Relaxed structures: Pnma Li3PO4(101) on Imma Zn2SnO4(001) [spinel (100)]

1 cell of Li3PO4(101) on 2 of Zn2SnO4(001), with [010] along [010]; the film is strained by +4.2% and +2.8% in the plane and −2.1% along its normal. The learned potential PET-MAD placed the film on the substrate, for up to three pairs of terminations. DFT then relaxed up to 6 Å on each side of the interface, with the rest of the substrate held and the rest of the film rigid, and the same atoms of each slab alone.

The interface (48 Li, 160 O, 16 P, 24 Sn and 48 Zn atoms), relaxed in r2SCAN+rVV10:
296
Lattice="0 6.236 0 -11.9688 0 0 0 0 56" pbc="T T F"
Zn -8.99 4.676 6.671
Zn -3.006 4.676 6.671
O -5.989 0.123 6.92
O -0.004 0.123 6.92
O -5.986 2.992 6.921
O -0.002 2.992 6.921
O -8.98 0.202 7.11
O -2.995 0.202 7.11
Zn -10.66 1.557 7.062
Zn -7.3 1.558 7.056
Zn -4.675 1.557 7.062
Zn -1.316 1.558 7.056
O -8.98 2.913 7.108
O -2.995 2.913 7.108
Zn -5.988 4.676 7.786
Zn -0.003 4.676 7.786
O -10.338 4.675 9.146
O -7.616 4.677 9.149
O -4.354 4.675 9.146
O -1.631 4.677 9.149
Sn -8.977 0.018 9.22
Sn -2.993 0.018 9.22
O -10.362 1.558 9.222
O -7.593 1.558 9.223
O -4.377 1.558 9.222
O -1.608 1.558 9.223
Sn -8.977 3.098 9.219
Sn -2.992 3.098 9.219
Zn -5.984 1.558 10.42
Zn 0.001 1.558 10.42
O -8.977 3.232 11.252
O -2.993 3.232 11.252
Zn -10.473 4.677 11.346
Zn -7.481 4.677 11.346
Zn -4.488 4.677 11.346
Zn -1.496 4.677 11.346
O -8.977 6.123 11.252
O -2.993 6.123 11.252
O -5.984 3.224 11.473
O 0 3.224 11.473
O -5.984 6.13 11.473
O 0 6.13 11.473
Zn -8.977 1.559 12.289
Zn -2.992 1.559 12.289
Sn -5.984 0 13.511
Sn 0 0 13.511
O -10.57 1.559 13.517
O -7.384 1.559 13.517
O -4.585 1.559 13.517
O -1.399 1.559 13.517
Sn -5.984 3.118 13.511
Sn 0 3.118 13.511
O -10.57 4.677 13.506
O -7.384 4.677 13.506
O -4.585 4.677 13.506
O -1.399 4.677 13.506
Zn -8.977 4.677 14.733
Zn -2.992 4.677 14.733
O -5.984 0.106 15.549
O 0 0.106 15.549
O -5.984 3.013 15.549
O 0 3.013 15.549
Zn -10.473 1.559 15.676
Zn -7.481 1.559 15.676
Zn -4.488 1.559 15.676
Zn -1.496 1.559 15.676
O -8.977 0.106 15.803
O -2.992 0.106 15.803
O -8.977 3.013 15.803
O -2.992 3.013 15.803
Zn -5.984 4.677 16.619
Zn 0 4.677 16.619
Sn -8.977 0 17.841
Sn -2.992 0 17.841
O -10.376 1.559 17.835
O -7.577 1.559 17.835
O -4.391 1.559 17.835
O -1.593 1.559 17.835
Sn -8.977 3.118 17.841
Sn -2.992 3.118 17.841
O -10.376 4.677 17.847
O -7.577 4.677 17.847
O -4.391 4.677 17.847
O -1.593 4.677 17.847
Zn -5.984 1.559 19.063
Zn 0 1.559 19.063
O -8.977 3.224 19.879
O -2.992 3.224 19.879
O -8.977 6.13 19.879
O -2.992 6.13 19.879
Zn -10.473 4.677 20.006
Zn -7.481 4.677 20.006
Zn -4.488 4.677 20.006
Zn -1.496 4.677 20.006
O -5.984 3.224 20.133
O 0 3.224 20.133
O -5.984 6.13 20.133
O 0 6.13 20.133
Zn -8.977 1.559 20.949
Zn -2.992 1.559 20.949
Sn -5.984 0 22.171
Sn 0 0 22.171
O -10.57 1.559 22.177
O -7.384 1.559 22.177
O -4.585 1.559 22.177
O -1.399 1.559 22.177
Sn -5.984 3.118 22.171
Sn 0 3.118 22.171
O -10.57 4.677 22.165
O -7.384 4.677 22.165
O -4.585 4.677 22.165
O -1.399 4.677 22.165
Zn -8.977 4.677 23.393
Zn -2.992 4.677 23.393
O -5.984 0.106 24.209
O 0 0.106 24.209
O -5.984 3.013 24.209
O 0 3.013 24.209
Zn -10.473 1.559 24.336
Zn -7.481 1.559 24.336
Zn -4.488 1.559 24.336
Zn -1.496 1.559 24.336
O -8.977 0.106 24.463
O -2.992 0.106 24.463
O -8.977 3.013 24.463
O -2.992 3.013 24.463
Zn -5.984 4.677 25.279
Zn 0 4.677 25.279
O -7.568 1.544 26.493
O -4.417 1.544 26.491
O -10.344 1.572 26.478
O -1.621 1.566 26.466
Sn -8.96 3.122 26.512
Sn -3.015 3.117 26.488
O -10.347 4.683 26.495
O -7.558 4.679 26.515
O -4.412 4.673 26.514
O -1.622 4.682 26.472
Sn -8.969 6.235 26.496
Sn -3.014 6.235 26.487
Zn -11.966 1.639 27.639
Zn -5.999 1.431 27.73
O -3.002 3.219 28.509
O -8.908 6.131 28.542
O -3.03 6.133 28.516
O -8.922 3.243 28.563
O -11.934 3.346 28.621
Zn -7.432 4.647 28.648
Zn -1.481 4.746 28.587
O -11.954 6.203 28.643
Zn -4.479 4.617 28.687
Zn -10.417 4.76 28.694
O -6.023 3.097 28.79
O -5.975 6.033 28.913
Zn -3.02 1.555 29.567
Zn -8.911 1.546 29.659
O -10.603 1.688 30.648
Sn 0 3.227 30.641
Sn -0.052 0.192 30.659
O -1.407 1.717 30.654
O -1.364 4.812 30.713
Sn -5.968 2.9 30.787
O -4.551 4.445 30.765
O -10.705 4.855 30.883
O -7.29 1.345 30.958
O -4.528 1.443 31.01
Sn -5.862 6.055 30.989
O -7.17 4.47 31.266
Li -2.899 4.474 31.651
O -0.045 3.165 32.72
O -11.96 0.551 32.796
Li -11.106 4.946 32.841
Li -4.004 1.997 33.02
Li -6.803 4.209 33.123
O -5.449 5.595 33.112
O -5.884 2.458 33.349
P -11.651 1.883 33.524
O -3.304 4.18 33.548
Li -8.975 0.575 33.776
O -3.283 0.448 33.873
O -10.182 1.961 33.942
P -4.134 5.416 33.963
O -9.972 5.215 34.29
Li -9.265 3.457 34.464
P -6.526 2.252 34.74
O -7.423 0.992 34.847
O -0.564 1.978 34.774
Li -1.604 3.635 34.818
Li -1.641 0.471 34.922
O -7.426 3.534 34.925
O -4.654 5.247 35.413
O -0.314 5.168 35.422
Li -6.568 5.449 35.386
P -10.759 5.218 35.636
O -5.456 2.181 35.846
Li -11.156 2.069 36.087
O -10.336 0.228 36.441
Li -4.269 0.636 36.382
Li -4.3 3.681 36.403
O -10.274 3.919 36.356
Li -8.396 0.627 36.674
O -2.356 3.374 36.698
O -2.336 0.824 36.789
Li -8.328 3.773 36.787
Li -1.524 5.217 37.082
O -7.263 5.311 37.209
P -1.89 2.127 37.501
O -0.353 2.153 37.711
O -8.041 2.167 37.76
Li -6.078 2.153 37.778
O -5.257 0.304 38.139
Li -11.168 0.605 38.145
Li -11.168 3.727 38.139
O -5.259 4.005 38.139
P -6.142 5.276 38.279
O -0.29 5.276 38.545
O -2.587 2.169 38.89
P -8.705 2.171 39.157
Li -3.68 0.605 39.293
O -9.589 0.906 39.297
O -9.589 3.442 39.295
Li -3.679 3.718 39.297
Li -8.769 5.291 39.657
O -6.805 5.279 39.676
O -2.525 5.289 39.755
P -0.985 5.273 39.928
O -7.58 2.158 40.217
Li -1.339 2.153 40.337
O -0.533 0.309 40.69
Li -6.455 0.613 40.738
Li -6.465 3.718 40.74
O -0.522 3.995 40.677
Li -10.55 0.596 41.02
Li -10.536 3.727 41.016
O -4.499 0.901 41.064
O -4.513 3.452 41.08
Li -3.695 5.291 41.418
O -9.424 5.291 41.54
P -4.048 2.173 41.826
O -2.508 2.157 41.997
O -10.196 2.167 42.08
Li -8.233 2.153 42.098
O -7.412 0.304 42.459
Li -1.354 0.605 42.465
Li -1.354 3.727 42.459
O -7.414 4.005 42.459
P -8.297 5.276 42.599
O -2.445 5.276 42.865
O -4.742 2.169 43.21
P -10.86 2.171 43.477
Li -5.835 0.605 43.613
O -11.744 0.906 43.617
O -11.744 3.442 43.615
Li -5.834 3.718 43.617
Li -10.924 5.291 43.977
O -8.96 5.279 43.996
O -4.68 5.289 44.075
P -3.139 5.273 44.248
O -9.739 2.173 44.544
Li -3.474 2.179 44.651
O -2.67 0.317 44.99
Li -8.659 0.634 44.994
Li -8.626 3.715 45.024
O -2.686 4.002 45.006
Li -0.727 0.573 45.315
O -6.715 0.905 45.436
O -6.672 3.452 45.384
Li -0.75 3.68 45.353
Li -5.802 5.279 45.777
O -11.56 5.259 45.865
P -6.204 2.192 46.152
O -4.672 2.162 46.308
O -0.379 2.083 46.367
Li -10.422 2.208 46.427
Li -3.486 0.593 46.719
O -9.581 0.343 46.833
O -9.523 4.043 46.775
Li -3.476 3.717 46.883
P -10.448 5.274 46.947
O -4.479 5.298 47.139
Li -7.748 0.518 47.405
O -6.899 2.217 47.541
Li -7.821 3.88 47.662
P -1.008 2.137 47.796
O -1.852 3.421 47.875
O -1.943 0.873 47.955
Li -1.034 5.162 47.989
O -6.797 5.361 48.054
O -11.126 5.303 48.319
P -5.301 5.299 48.476
O -11.868 2.077 48.829
Li -5.534 2.235 48.91
Li -10.748 0.721 48.959
O -4.906 0.376 49.217
O -5.008 4.019 49.233
Li -3.148 0.766 49.356

The strained slab of Pnma Li3PO4(101) alone (48 Li, 64 O and 16 P atoms), relaxed in r2SCAN+rVV10:
128
Lattice="0 6.236 0 -11.9688 0 0 0 0 30.24" pbc="T T F"
Li -5.462 1.165 6.613
O -3.592 4.38 6.737
O -3.706 0.731 6.771
Li -9.847 1.061 7.026
Li -3.062 2.597 7.067
O -8.736 2.428 7.185
P -3.308 5.654 7.508
O -9.438 5.642 7.669
O -1.813 5.719 7.935
O -6.669 1.222 8.018
Li -7.557 5.51 7.95
O -6.755 3.765 8.095
P -7.605 2.485 8.194
Li -0.772 4.238 8.3
O -1.704 2.579 8.443
Li -0.849 0.88 8.558
O -4.131 5.645 8.844
P -10.122 5.623 9.037
O -10.989 0.695 9.141
Li -5.137 4.07 9.108
O -11.051 4.394 9.21
Li -5.12 0.952 9.256
Li -10.145 2.562 9.543
O -8.209 2.436 9.634
O -3.933 2.521 9.675
P -2.4 2.549 9.832
O -9.022 5.606 10.132
Li -2.798 5.633 10.199
O -1.893 1.26 10.547
O -1.939 3.806 10.61
Li -7.857 4.036 10.639
Li -7.881 0.917 10.678
O -5.925 0.68 10.997
Li -11.911 0.987 10.983
Li -11.947 4.066 10.964
O -5.918 4.365 10.985
Li -5.122 2.541 11.33
O -10.832 2.519 11.448
P -5.462 5.637 11.742
O -3.922 5.643 11.924
O -11.612 5.639 11.998
Li -9.649 5.624 12.016
Li -2.77 0.963 12.377
O -8.83 1.24 12.377
O -8.828 3.775 12.377
Li -2.77 4.076 12.383
P -9.713 2.511 12.517
O -3.861 2.511 12.783
O -6.158 5.64 13.128
P -0.308 5.642 13.395
O -1.191 0.677 13.533
Li -7.25 0.954 13.534
Li -7.251 4.076 13.531
O -1.192 4.378 13.535
O -10.376 2.515 13.914
Li -0.371 2.527 13.895
O -6.096 2.524 13.993
P -4.556 2.509 14.166
O -11.151 5.629 14.454
Li -4.91 5.624 14.575
O -4.093 1.231 14.915
O -4.104 3.78 14.928
Li -10.036 0.954 14.978
Li -10.026 4.084 14.976
O -8.084 0.687 15.317
Li -2.138 0.962 15.254
Li -2.153 4.068 15.258
O -8.07 4.372 15.302
Li -7.266 2.526 15.656
O -1.026 2.527 15.778
P -7.619 5.644 16.064
O -6.079 5.628 16.235
Li -11.804 5.624 16.336
O -1.798 5.639 16.318
Li -4.925 0.963 16.697
O -10.985 1.24 16.697
O -10.983 3.775 16.697
Li -4.925 4.076 16.703
P -11.868 2.511 16.837
O -6.016 2.511 17.103
O -8.313 5.64 17.448
P -2.462 5.642 17.715
O -3.346 0.677 17.853
Li -9.405 0.954 17.854
Li -9.406 4.076 17.851
O -3.347 4.378 17.855
Li -2.526 2.527 18.215
O -0.562 2.515 18.234
O -8.251 2.524 18.313
P -6.711 2.509 18.486
O -1.341 5.644 18.782
Li -7.045 5.651 18.889
O -6.257 1.237 19.244
O -6.241 3.788 19.228
Li -0.261 4.106 19.232
Li -0.228 0.95 19.262
O -10.243 0.688 19.622
Li -4.321 0.915 19.591
Li -4.298 4.044 19.553
O -10.286 4.376 19.674
Li -9.373 2.515 20.015
O -3.163 2.494 20.103
P -9.775 5.663 20.39
O -8.243 5.634 20.546
O -3.95 5.554 20.605
Li -2.025 5.68 20.665
O -1.125 1.279 21.013
Li -7.057 4.064 20.957
Li -7.047 0.953 21.121
O -1.183 3.815 21.071
P -2.05 2.51 21.185
O -8.05 2.533 21.376
Li -11.32 3.99 21.643
O -10.47 5.688 21.779
Li -11.392 1.115 21.9
P -4.579 5.609 22.034
O -5.423 0.656 22.113
Li -4.605 2.397 22.227
O -5.514 4.344 22.193
O -10.368 2.596 22.292
O -2.728 2.538 22.557
P -8.872 2.534 22.714
O -3.47 5.549 23.067
Li -9.105 5.707 23.148
Li -2.35 4.192 23.197
O -8.579 1.254 23.471
O -8.477 3.847 23.455
Li -6.719 4.237 23.594

The interface (48 Li, 160 O, 16 P, 24 Sn and 48 Zn atoms), relaxed in r2SCAN+rVV10:
296
Lattice="0 6.236 0 -11.9688 0 0 0 0 56" pbc="T T F"
O -10.633 4.676 6.819
O -7.325 4.676 6.815
O -4.649 4.676 6.819
O -1.34 4.676 6.815
O -10.653 1.557 6.881
O -7.306 1.557 6.88
O -4.669 1.557 6.881
O -1.321 1.557 6.88
Sn -5.986 3.121 7.028
Sn -0.002 3.121 7.028
Sn -5.986 6.23 7.027
Sn -0.002 6.23 7.027
Zn -8.977 4.674 7.996
Zn -2.993 4.674 7.996
O -5.989 0.104 9.034
O -0.005 0.104 9.034
Zn -10.449 1.557 9.027
Zn -7.514 1.558 9.023
Zn -4.465 1.557 9.027
Zn -1.53 1.558 9.023
O -5.988 3.012 9.035
O -0.004 3.012 9.035
O -8.98 0.082 9.149
O -2.996 0.082 9.149
O -8.981 3.032 9.15
O -2.996 3.032 9.15
Zn -5.985 4.676 10.061
Zn -0.001 4.676 10.061
O -10.368 1.558 11.195
O -7.586 1.558 11.196
O -4.384 1.558 11.195
O -1.602 1.558 11.196
Sn -8.976 3.117 11.2
Sn -2.992 3.117 11.2
O -10.366 4.675 11.241
O -7.588 4.677 11.24
O -4.382 4.675 11.241
O -1.604 4.677 11.24
Sn -8.977 6.235 11.2
Sn -2.993 6.235 11.2
Zn -5.984 1.559 12.424
Zn 0 1.559 12.424
O -8.977 3.224 13.24
O -2.992 3.224 13.24
O -8.977 6.13 13.24
O -2.992 6.13 13.24
Zn -10.473 4.677 13.367
Zn -7.481 4.677 13.367
Zn -4.488 4.677 13.367
Zn -1.496 4.677 13.367
O -5.984 3.224 13.494
O 0 3.224 13.494
O -5.984 6.13 13.494
O 0 6.13 13.494
Zn -8.977 1.559 14.31
Zn -2.992 1.559 14.31
Sn -5.984 0 15.532
Sn 0 0 15.532
O -10.57 1.559 15.537
O -7.384 1.559 15.537
O -4.585 1.559 15.537
O -1.399 1.559 15.537
Sn -5.984 3.118 15.532
Sn 0 3.118 15.532
O -10.57 4.677 15.526
O -7.384 4.677 15.526
O -4.585 4.677 15.526
O -1.399 4.677 15.526
Zn -8.977 4.677 16.754
Zn -2.992 4.677 16.754
O -5.984 0.106 17.57
O 0 0.106 17.57
O -5.984 3.013 17.57
O 0 3.013 17.57
Zn -10.473 1.559 17.697
Zn -7.481 1.559 17.697
Zn -4.488 1.559 17.697
Zn -1.496 1.559 17.697
O -8.977 0.106 17.824
O -2.992 0.106 17.824
O -8.977 3.013 17.824
O -2.992 3.013 17.824
Zn -5.984 4.677 18.64
Zn 0 4.677 18.64
Sn -8.977 0 19.862
Sn -2.992 0 19.862
O -10.376 1.559 19.856
O -7.577 1.559 19.856
O -4.391 1.559 19.856
O -1.593 1.559 19.856
Sn -8.977 3.118 19.862
Sn -2.992 3.118 19.862
O -10.376 4.677 19.867
O -7.577 4.677 19.867
O -4.391 4.677 19.867
O -1.593 4.677 19.867
Zn -5.984 1.559 21.084
Zn 0 1.559 21.084
O -8.977 3.224 21.9
O -2.992 3.224 21.9
O -8.977 6.13 21.9
O -2.992 6.13 21.9
Zn -10.473 4.677 22.026
Zn -7.481 4.677 22.026
Zn -4.488 4.677 22.026
Zn -1.496 4.677 22.026
O -5.984 3.224 22.153
O 0 3.224 22.153
O -5.984 6.13 22.153
O 0 6.13 22.153
Zn -8.977 1.559 22.97
Zn -2.992 1.559 22.97
Sn -5.984 0 24.191
Sn 0 0 24.191
O -10.57 1.559 24.197
O -7.384 1.559 24.197
O -4.585 1.559 24.197
O -1.399 1.559 24.197
Sn -5.984 3.118 24.191
Sn 0 3.118 24.191
O -10.57 4.677 24.186
O -7.384 4.677 24.186
O -4.585 4.677 24.186
O -1.399 4.677 24.186
Zn -8.977 4.677 25.413
Zn -2.992 4.677 25.413
O -5.966 0.087 26.238
O 0 0.115 26.216
O -11.959 3.009 26.213
O -5.976 3.009 26.238
Zn -7.472 1.535 26.346
Zn -10.498 1.59 26.347
Zn -4.458 1.541 26.36
Zn -1.487 1.547 26.385
O -8.963 3.023 26.408
O -3.014 0.037 26.496
O -9.017 0.159 26.469
O -3.013 2.989 26.516
Zn -11.955 4.678 27.268
Zn -5.929 4.659 27.328
Sn -8.946 3.28 28.394
Sn -9.089 0.133 28.513
O -4.318 1.419 28.519
O -1.569 1.439 28.468
O -7.604 1.619 28.466
O -1.542 4.529 28.468
O -10.377 4.79 28.462
O -7.58 4.822 28.489
Sn -2.922 6.081 28.515
O -10.36 1.786 28.629
Sn -2.917 2.993 28.579
O -4.374 4.518 28.749
Zn -5.925 1.271 29.549
O -8.975 3.413 30.442
O -2.537 6.058 30.476
O -8.939 0.178 30.572
Zn -1.333 1.313 30.632
Zn -10.848 2.636 30.576
O -2.522 2.892 30.609
Zn -7.597 4.827 30.63
Zn -4.977 4.359 30.801
Zn -1.463 4.541 30.805
O -6.145 2.694 30.909
O -6.115 5.989 30.861
Zn -7.956 1.877 31.159
Zn -10.555 5.62 31.38
O -11.72 4.131 31.479
O -11.618 1.133 31.591
Li -5.554 1.157 32.116
O -3.928 4.465 32.442
Li -3.152 2.628 32.536
O -3.842 0.829 32.69
O -8.726 2.355 32.933
Li -10.249 1.325 32.971
O -9.496 5.692 33.209
P -3.375 5.705 33.209
O -1.831 5.606 33.265
Li -0.583 4.111 33.472
Li -0.77 0.916 33.556
Li -7.543 5.638 33.709
O -6.652 1.269 33.782
O -6.829 3.832 33.809
P -7.574 2.505 33.964
O -1.697 2.565 34
P -10.137 5.633 34.624
O -3.97 5.577 34.633
O -10.992 0.708 34.725
Li -4.97 0.968 34.813
Li -5.079 4.054 34.751
O -11.028 4.391 34.79
O -3.904 2.54 35.282
Li -10.163 2.606 35.278
O -8.242 2.47 35.358
P -2.364 2.538 35.408
O -8.98 5.632 35.653
Li -2.676 5.615 35.934
O -1.9 1.252 36.153
O -1.899 3.781 36.212
Li -7.826 0.926 36.338
Li -7.816 4.074 36.297
Li -11.967 0.981 36.53
Li -0.011 4.077 36.549
O -5.88 0.674 36.603
O -5.891 4.362 36.612
Li -5.068 2.53 36.923
O -10.835 2.522 37.066
P -5.434 5.637 37.367
O -11.61 5.644 37.612
Li -9.647 5.63 37.63
O -3.899 5.636 37.585
Li -2.768 0.968 37.991
O -8.828 1.246 37.991
O -8.825 3.781 37.991
Li -2.768 4.082 37.997
P -9.71 2.517 38.13
O -3.859 2.517 38.397
O -6.155 5.646 38.742
P -0.305 5.648 39.009
O -1.188 0.683 39.147
Li -7.247 0.96 39.148
Li -7.248 4.082 39.145
O -1.189 4.384 39.149
O -10.374 2.521 39.528
Li -0.368 2.533 39.509
O -6.093 2.53 39.607
P -4.553 2.514 39.78
O -11.148 5.635 40.068
Li -4.907 5.63 40.189
O -4.09 1.236 40.529
O -4.101 3.786 40.542
Li -10.033 0.96 40.592
Li -10.023 4.09 40.59
O -8.081 0.693 40.931
Li -2.135 0.968 40.868
Li -2.15 4.073 40.872
O -8.068 4.378 40.916
Li -7.263 2.532 41.27
O -1.024 2.532 41.392
P -7.616 5.65 41.678
O -6.076 5.634 41.849
O -1.796 5.644 41.932
Li -11.802 5.63 41.95
Li -4.923 0.968 42.311
O -10.982 1.246 42.311
O -10.98 3.781 42.311
Li -4.923 4.082 42.317
P -11.866 2.517 42.45
O -6.014 2.517 42.717
O -8.31 5.646 43.062
P -2.46 5.648 43.329
O -3.343 0.683 43.467
Li -9.402 0.96 43.468
Li -9.403 4.082 43.465
O -3.344 4.384 43.469
Li -2.523 2.533 43.829
O -0.56 2.521 43.848
O -8.248 2.53 43.927
P -6.708 2.514 44.1
O -1.338 5.65 44.395
Li -7.043 5.656 44.503
O -6.238 3.794 44.842
Li -0.258 4.111 44.846
Li -0.225 0.956 44.876
O -6.254 1.243 44.858
O -10.24 0.693 45.236
Li -4.319 0.921 45.205
Li -4.296 4.05 45.167
O -10.283 4.382 45.288
Li -9.371 2.521 45.629
O -3.16 2.5 45.717
P -9.772 5.669 46.004
O -8.24 5.639 46.16
O -3.947 5.56 46.218
Li -2.022 5.685 46.279
O -1.123 1.285 46.627
Li -7.054 4.07 46.571
Li -7.045 0.958 46.735
O -1.18 3.82 46.685
P -2.048 2.516 46.799
O -8.048 2.539 46.99
Li -11.317 3.995 47.257
O -10.468 5.694 47.393
Li -11.39 1.121 47.514
P -4.577 5.614 47.648
O -5.42 0.662 47.727
Li -4.602 2.403 47.841
O -5.511 4.35 47.807
O -10.366 2.602 47.906
O -2.725 2.544 48.171
P -8.87 2.54 48.328
O -3.467 5.554 48.681
Li -2.348 4.198 48.811
Li -9.102 5.713 48.762
O -8.577 1.26 49.085
O -8.474 3.853 49.069
Li -6.716 4.243 49.208
